Relaxed structures from a DFT study of Mn substituting for Al at the Σ5 (310)[001] symmetric tilt grain boundary in CsCl-type NiAl

They can include metastable forms and reference structures, such as a clean host or a free molecule. Learned potentials proposed many of the starting structures, and made any amorphous part.

A bicrystal and its third vector (Al83MnNi84, net moment 4.8 μB), relaxed in r2SCAN:
168
Lattice="8.5913 0 0 0 9.056 0 0 0 26.1577" pbc="T T T"
Ni 0.003 1.01 0
Ni 2.865 1.01 0
Ni 5.73 1.011 0
Al 1.434 5.396 0
Al 4.298 5.394 0
Al 7.161 5.394 0
Ni 0.002 7.195 1.18
Ni 2.866 7.195 1.18
Ni 5.73 7.195 1.18
Al 1.434 2.71 1.274
Al 4.297 2.71 1.274
Al 7.162 2.71 1.274
Al 4.298 -0.001 1.851
Al 7.161 0 1.851
Al 1.434 9.055 1.852
Ni 0.002 4.57 2.007
Ni 2.865 4.57 2.007
Ni 5.729 4.57 2.008
Al 1.434 6.339 2.912
Al 4.298 6.338 2.913
Al 7.161 6.338 2.913
Ni 0.002 1.765 2.968
Ni 2.865 1.765 2.968
Ni 5.729 1.765 2.966
Ni 0.002 8.172 3.734
Ni 2.866 8.172 3.734
Ni 5.73 8.172 3.733
Al 1.434 3.619 3.852
Al 4.297 3.619 3.852
Al 7.161 3.619 3.852
Al 1.433 0.889 4.739
Al 4.298 0.888 4.738
Al 7.161 0.888 4.738
Ni 0.003 5.439 4.725
Ni 2.865 5.439 4.725
Ni 5.729 5.439 4.727
Al 1.434 7.266 5.587
Al 4.297 7.266 5.587
Al 7.162 7.266 5.587
Ni 0.002 2.694 5.684
Ni 2.865 2.694 5.684
Ni 5.729 2.692 5.681
Al 1.433 4.525 6.538
Al 4.296 4.526 6.536
Al 7.162 4.526 6.536
Ni 0.004 9.054 6.54
Ni 2.863 9.054 6.539
Ni 5.729 9.052 6.539
Ni 0.004 6.358 7.391
Ni 2.863 6.358 7.391
Ni 5.729 6.36 7.392
Al 1.433 1.787 7.492
Al 4.296 1.783 7.486
Al 7.161 1.783 7.486
Ni 0 3.609 8.349
Ni 2.866 3.609 8.349
Ni 5.729 3.609 8.342
Al 1.433 8.161 8.34
Al 4.294 8.162 8.338
Al 7.164 8.162 8.338
Al 1.433 5.429 9.223
Al 4.303 5.437 9.214
Al 7.155 5.436 9.214
Ni 0.006 0.878 9.341
Ni 2.86 0.878 9.341
Ni 5.729 0.876 9.338
Ni 0.005 7.283 10.114
Ni 2.861 7.284 10.114
Ni 5.729 7.29 10.107
Al 1.433 2.723 10.193
Al 4.301 2.706 10.159
Al 7.156 2.706 10.159
Ni 2.906 4.494 11.03
Ni 8.551 4.494 11.03
Ni 5.729 4.483 11.065
Al 4.298 9.049 11.221
Al 7.159 9.049 11.22
Al 1.433 9.051 11.236
Al 1.433 6.316 11.811
Al 4.298 6.342 11.804
Al 7.159 6.342 11.804
Ni 2.884 1.846 11.9
Ni 8.573 1.845 11.901
Ni 5.728 1.855 11.901
Mn 1.434 3.714 13.08
Al 4.281 3.659 13.08
Al 7.177 3.659 13.08
Ni 2.874 8.047 13.08
Ni 5.729 8.041 13.079
Ni 8.584 8.047 13.079
Ni 2.885 1.845 14.26
Ni 8.575 1.845 14.261
Ni 5.73 1.854 14.26
Al 1.434 6.315 14.35
Al 4.3 6.342 14.356
Al 7.16 6.342 14.356
Al 4.299 9.048 14.94
Al 7.16 9.048 14.94
Al 1.434 9.05 14.925
Ni 2.907 4.493 15.131
Ni 5.73 4.482 15.095
Ni 8.552 4.493 15.131
Al 1.434 2.722 15.968
Al 4.302 2.705 16.002
Al 7.157 2.705 16.002
Ni 0.006 7.281 16.048
Ni 2.862 7.281 16.047
Ni 5.73 7.288 16.055
Ni 0.008 0.876 16.82
Ni 2.861 0.876 16.82
Ni 5.73 0.874 16.822
Al 1.434 5.428 16.937
Al 4.304 5.435 16.946
Al 7.156 5.435 16.946
Ni 0.001 3.609 17.812
Ni 2.868 3.609 17.812
Ni 5.73 3.609 17.818
Al 1.434 8.16 17.82
Al 4.295 8.161 17.822
Al 7.165 8.161 17.822
Al 1.434 1.787 18.667
Al 4.297 1.783 18.673
Al 7.162 1.783 18.673
Ni 0.005 6.357 18.769
Ni 2.864 6.357 18.769
Ni 5.73 6.358 18.768
Al 1.434 4.524 19.621
Al 4.297 4.525 19.624
Al 7.162 4.525 19.623
Ni 0.004 9.053 19.62
Ni 2.864 9.053 19.62
Ni 5.73 9.051 19.621
Ni 0.002 2.694 20.474
Ni 2.866 2.694 20.474
Ni 5.73 2.693 20.478
Al 1.434 7.265 20.572
Al 4.297 7.265 20.572
Al 7.162 7.265 20.572
Al 1.434 0.889 21.42
Al 4.298 0.888 21.42
Al 7.161 0.888 21.42
Ni 0.003 5.438 21.433
Ni 2.865 5.438 21.433
Ni 5.729 5.438 21.431
Al 1.434 3.619 22.306
Al 4.298 3.619 22.306
Al 7.161 3.619 22.306
Ni 0.002 8.172 22.423
Ni 2.866 8.172 22.423
Ni 5.729 8.172 22.425
Ni 0.002 1.766 23.189
Ni 2.866 1.766 23.189
Ni 5.73 1.766 23.191
Al 1.434 6.339 23.246
Al 4.298 6.338 23.245
Al 7.161 6.338 23.245
Ni 0.003 4.57 24.151
Ni 2.866 4.57 24.151
Ni 5.73 4.57 24.15
Al 4.298 -0.001 24.306
Al 7.161 0 24.306
Al 1.434 9.055 24.306
Al 1.434 2.71 24.883
Al 4.297 2.71 24.884
Al 7.162 2.71 24.884
Ni 0.002 7.195 24.978
Ni 2.866 7.195 24.978
Ni 5.73 7.195 24.978

A bicrystal and its third vector (Al27MnNi28, net moment 4.8 μB), relaxed in r2SCAN:
56
Lattice="2.8638 0 0 0 9.056 0.0004 0.0002 0.001 26.1902" pbc="T T T"
Ni 0.001 1.012 0.003
Al 1.433 5.396 0
Ni 0.001 7.199 1.179
Al 1.433 2.713 1.276
Al 1.433 0.004 1.854
Ni 0.001 4.573 2.01
Al 1.433 6.343 2.912
Ni 0.001 1.769 2.971
Ni 0 8.177 3.735
Al 1.433 3.622 3.855
Al 1.433 0.893 4.742
Ni 0.001 5.444 4.724
Al 1.432 7.272 5.586
Ni 0 2.697 5.69
Ni 0 0.002 6.545
Al 1.432 4.531 6.535
Ni 0 6.367 7.386
Al 1.432 1.788 7.495
Ni 0 3.611 8.344
Al 1.432 8.164 8.343
Al 1.433 5.446 9.206
Ni 0 0.876 9.344
Ni 0.001 7.29 10.122
Al 1.433 2.717 10.185
Ni 0.001 4.516 10.998
Al 1.433 9.05 11.237
Al 1.432 6.328 11.82
Ni 0.001 1.844 11.913
Mn 1.433 3.712 13.096
Ni 0.002 8.054 13.097
Ni 0.002 1.842 14.277
Al 1.434 6.326 14.371
Al 1.434 9.048 14.956
Ni 0.002 4.515 15.193
Al 1.434 2.715 16.006
Ni 0.002 7.288 16.069
Ni 0.002 0.874 16.849
Al 1.434 5.444 16.986
Ni 0.002 3.609 17.847
Al 1.434 8.162 17.848
Al 1.434 1.786 18.697
Ni 0.002 6.365 18.806
Ni 0.002 9.055 19.646
Al 1.434 4.528 19.656
Ni 0.002 2.695 20.502
Al 1.434 7.27 20.606
Al 1.434 0.89 21.449
Ni 0.002 5.442 21.466
Al 1.434 3.62 22.337
Ni 0.002 8.175 22.458
Ni 0.002 1.767 23.221
Al 1.434 6.34 23.278
Ni 0.002 4.57 24.182
Al 1.434 0.002 24.341
Al 1.434 2.712 24.915
Ni 0.002 7.196 25.01
